Relaxed point defects in InGa3N4 (P-43m)

Each is one defect in a periodic cell, named by the atoms that it adds and removes. Nearby atoms may have rearranged, and its site needn't be the most stable one. Unless it was free, the lattice is the bulk crystal's, which may come from another functional.

Zn in place of one Ga atom (Ga26In9N36Zn, charge -1), relaxed in r2SCAN:
72
Lattice="0 -4.623 -9.246 -9.246 0 4.623 -4.623 9.246 0" pbc="T T T"
N -3.415 1.237 -8.027
N -5.851 3.405 -8.024
Ga -4.61 -2.312 -6.94
Ga -6.931 -0.001 -6.931
Ga -2.313 -0.002 -6.948
Ga -4.625 2.323 -6.934
Ga -6.939 4.63 -6.924
N -5.83 -3.401 -5.859
N -8.017 -1.221 -5.843
N -3.407 -1.216 -5.843
N -5.844 1.226 -5.846
N -8.031 3.388 -5.842
N -3.397 3.405 -5.844
N -5.902 5.815 -5.816
In -9.236 -4.608 -4.61
Ga -6.926 -2.325 -4.617
Ga -2.314 -2.323 -4.628
In -9.254 -0.018 -4.607
In -4.622 0.001 -4.624
Ga -11.555 2.31 -4.629
Ga -6.936 2.31 -4.621
In -9.247 4.62 -4.624
In -4.633 4.643 -4.642
N -7.968 -3.435 -3.435
N -10.523 -1.19 -3.433
N -5.836 -1.22 -3.401
N -1.227 -1.223 -3.402
N -8.016 1.213 -3.401
N -3.398 1.224 -3.405
N -10.455 3.383 -3.402
N -5.844 3.399 -3.405
N -8.037 5.842 -3.39
Zn -9.243 -2.307 -2.309
Ga -4.626 -2.311 -2.307
Ga -6.927 -0.006 -2.297
Ga -2.306 0.003 -2.312
Ga -9.238 2.299 -2.314
Ga -4.619 2.319 -2.32
Ga -11.551 4.627 -2.325
Ga -6.932 4.62 -2.317
Ga -4.62 6.935 -2.32
N -7.968 -1.187 -1.186
N -3.399 -1.219 -1.222
N -10.469 1.221 -1.223
N -5.829 1.236 -1.224
N -1.222 1.225 -1.224
N -8.02 3.396 -1.222
N -3.409 3.408 -1.238
N -10.461 5.841 -1.217
N -5.846 5.847 -1.227
In -9.238 -0.015 -0.014
In -4.626 0 0
Ga -11.554 2.313 -0.004
Ga -6.928 2.307 0
Ga -2.31 2.326 0
In -9.243 4.619 -0.003
In -4.619 4.626 -0.004
Ga -11.553 6.946 -0.005
Ga -6.931 6.939 0
N -8.024 1.224 1.223
N -3.404 1.221 1.211
N -10.464 3.399 1.222
N -5.841 3.403 1.222
N -12.645 5.845 1.215
N -8.02 5.841 1.219
N -10.453 8.02 1.233
Ga -6.929 -0.002 2.309
Ga -9.24 2.311 2.316
Ga -11.556 4.626 2.306
Ga -9.242 6.927 2.316
N -10.465 5.841 3.396
N -12.649 8.022 3.394

Zn in place of one Ga atom (Ga26In9N36Zn, charge +1), loosely relaxed in r2SCAN:
72
Lattice="0 -4.623 -9.246 -9.246 0 4.623 -4.623 9.246 0" pbc="T T T"
N -3.411 1.235 -8.024
N -5.847 3.413 -8.02
Ga -4.622 -2.308 -6.942
Ga -2.319 -0.003 -6.948
Ga -4.629 2.323 -6.932
Ga -6.943 4.632 -6.924
N -5.833 -3.405 -5.857
N -8.015 -1.226 -5.851
N -3.403 -1.22 -5.848
N -5.842 1.223 -5.846
N -8.028 3.392 -5.846
N -3.393 3.405 -5.842
N -5.887 5.823 -5.817
In -9.246 -4.602 -4.604
Ga -6.919 -2.312 -4.628
Ga -2.323 -2.323 -4.626
In -9.253 -0.018 -4.615
In -4.617 0.006 -4.628
Ga -11.557 2.308 -4.622
Ga -6.936 2.311 -4.626
In -9.245 4.621 -4.623
In -4.632 4.642 -4.636
N -7.96 -3.419 -3.422
N -10.511 -1.197 -3.432
N -5.83 -1.217 -3.408
N -1.226 -1.221 -3.405
N -8.015 1.213 -3.407
N -3.393 1.224 -3.404
N -10.456 3.388 -3.403
N -5.843 3.401 -3.408
N -8.034 5.843 -3.39
Zn -9.255 -2.307 -2.312
Ga -4.628 -2.31 -2.307
Ga -6.921 -0.001 -2.316
Ga -2.313 0.002 -2.312
Ga -9.24 2.301 -2.314
Ga -4.626 2.317 -2.324
Ga -11.542 4.622 -2.31
Ga -6.934 4.621 -2.316
Ga -4.633 6.938 -2.311
N -7.962 -1.204 -1.2
N -3.397 -1.219 -1.22
N -10.466 1.215 -1.226
N -5.831 1.226 -1.223
N -1.22 1.223 -1.219
N -8.017 3.393 -1.224
N -3.41 3.404 -1.236
N -10.454 5.838 -1.211
N -5.848 5.846 -1.222
In -9.25 -0.02 -0.018
In -4.623 0 0
Ga -11.555 2.313 -0.002
Ga -6.929 2.308 -0.006
Ga -2.32 2.326 -0.006
In -9.234 4.616 0.002
In -4.622 4.627 -0.004
Ga -11.545 6.931 0.004
Ga -6.934 6.94 0.002
N -8.022 1.215 1.215
N -3.4 1.224 1.216
N -10.463 3.4 1.221
N -5.845 3.402 1.217
N -8.017 5.846 1.223
N -12.643 5.851 1.226
N -10.455 8.025 1.231
Ga -6.932 -0.003 2.31
Ga -9.25 2.309 2.311
Ga -11.558 4.622 2.309
Ga -6.932 4.624 2.31
Ga -9.247 6.924 2.316
N -10.467 5.84 3.4
N -12.648 8.03 3.406

Zn in place of one Ga atom (Ga26In9N36Zn, atomic moments summing to 0.8 μB), relaxed in r2SCAN:
72
Lattice="0 -4.623 -9.246 -9.246 0 4.623 -4.623 9.246 0" pbc="T T T"
N -3.408 1.232 -8.03
N -5.842 3.407 -8.025
Ga -2.312 -0.006 -6.951
Ga -4.611 -2.313 -6.944
Ga -4.62 2.32 -6.937
Ga -6.935 4.627 -6.927
N -5.829 -3.407 -5.861
N -8.012 -1.227 -5.854
N -5.838 1.223 -5.851
N -3.401 -1.221 -5.849
N -8.025 3.388 -5.849
N -3.389 3.403 -5.846
N -5.887 5.817 -5.82
In -9.239 -4.605 -4.608
Ga -6.915 -2.315 -4.629
Ga -2.314 -2.326 -4.63
In -9.249 -0.02 -4.618
In -4.614 0.004 -4.631
Ga -11.551 2.306 -4.628
Ga -6.93 2.308 -4.628
In -9.24 4.618 -4.628
In -4.627 4.638 -4.641
N -7.957 -3.424 -3.427
N -10.511 -1.196 -3.436
N -5.827 -1.22 -3.409
N -1.22 -1.226 -3.407
N -8.013 1.211 -3.41
N -3.39 1.221 -3.408
N -10.453 3.385 -3.406
N -5.839 3.397 -3.409
N -8.03 5.839 -3.395
Zn -9.251 -2.31 -2.316
Ga -6.917 -0.003 -2.317
Ga -2.304 0 -2.316
Ga -9.234 2.299 -2.318
Ga -4.617 2.315 -2.326
Ga -11.538 4.621 -2.316
Ga -6.928 4.618 -2.32
Ga -9.242 6.933 -2.311
Ga -4.621 6.934 -2.317
N -7.956 -1.202 -1.201
N -3.392 -1.221 -1.225
N -10.462 1.215 -1.23
N -5.827 1.226 -1.228
N -1.215 1.222 -1.225
N -8.015 3.392 -1.227
N -3.405 3.402 -1.24
N -10.451 5.838 -1.217
N -5.842 5.844 -1.228
In -9.244 -0.023 -0.023
In -4.618 -0.002 -0.004
Ga -11.549 2.31 -0.006
Ga -6.924 2.305 -0.008
Ga -2.312 2.323 -0.007
In -9.232 4.615 -0.003
In -4.617 4.623 -0.007
Ga -11.541 6.932 -0.001
Ga -6.926 6.937 -0.003
N -8.019 1.212 1.21
N -3.397 1.22 1.211
N -10.459 3.397 1.218
N -5.839 3.398 1.215
N -12.639 5.846 1.219
N -8.013 5.842 1.216
N -10.451 8.021 1.227
Ga -6.926 -0.005 2.306
Ga -9.24 2.306 2.307
Ga -11.552 4.621 2.304
Ga -6.925 4.622 2.307
Ga -9.238 6.924 2.31
N -10.462 5.84 3.393
N -12.643 8.027 3.401

One In vacancy (Ga27In8N36, net moment 3 μB), relaxed in r2SCAN:
71
Lattice="0 -4.623 -9.246 -9.246 0 4.623 -13.869 13.869 13.869" pbc="T T T"
Ga -2.318 -2.314 -4.622
N -7.994 -3.373 -3.373
N -5.861 -1.235 -3.413
N -1.228 -1.229 -3.404
Ga -9.272 -2.336 -2.336
Ga -6.94 -0.009 -2.318
Ga -2.291 -0.03 -2.286
N -8.033 -1.237 -1.236
N -3.416 -1.231 -1.227
N -5.848 1.216 -1.226
In -9.244 -0.011 0
In -4.629 -0.003 0.006
Ga -11.549 2.306 0.015
Ga -6.933 2.313 -0.005
N -12.634 1.21 1.238
N -8.022 1.226 1.212
N -3.407 1.226 1.225
N -10.459 3.396 1.241
N -5.845 3.406 1.218
Ga -6.959 0.029 2.33
Ga -13.86 2.305 2.317
Ga -9.22 2.291 2.333
Ga -4.624 2.318 2.309
Ga -11.556 4.626 2.322
N -10.496 1.25 3.371
N -5.842 1.228 3.394
N -12.632 3.387 3.41
N -8.019 3.416 3.392
N -3.403 3.403 3.403
N -10.478 5.865 3.408
Ga -11.533 2.287 4.649
Ga -6.96 2.291 4.593
In -13.858 4.623 4.621
In -9.252 4.629 4.62
In -4.626 4.626 4.626
Ga -11.576 6.959 4.652
N -10.471 3.407 5.849
N -8.02 5.848 5.839
N -17.265 5.864 5.837
N -10.458 8.022 5.849
N -12.64 5.842 5.851
N -15.119 7.994 5.873
Ga -16.175 4.638 6.926
Ga -11.555 4.624 6.941
Ga -18.495 6.945 6.933
Ga -9.241 6.933 6.936
Ga -13.839 6.96 6.914
Ga -11.579 9.22 6.914
Ga -16.156 9.272 6.91
N -10.464 5.845 8.029
N -15.079 5.861 8.011
N -17.256 8.033 8.009
N -12.638 8.019 8.039
N -8.024 8.024 8.024
N -15.095 10.471 8.03
Ga -16.174 6.94 9.237
In -18.492 9.244 9.235
In -9.248 9.248 9.248
In -13.866 9.252 9.252
N -15.085 8.02 10.471
N -17.275 10.464 10.468
N -12.654 10.478 10.488
Ga -16.182 9.241 11.556
Ga -18.507 11.549 11.552
Ga -13.898 11.576 11.582
N -19.733 10.459 12.642
N -15.095 10.458 12.645
N -12.615 12.615 12.615
Ga -16.16 11.579 13.843
Ga -20.814 11.556 13.872
N -19.734 12.654 15.101
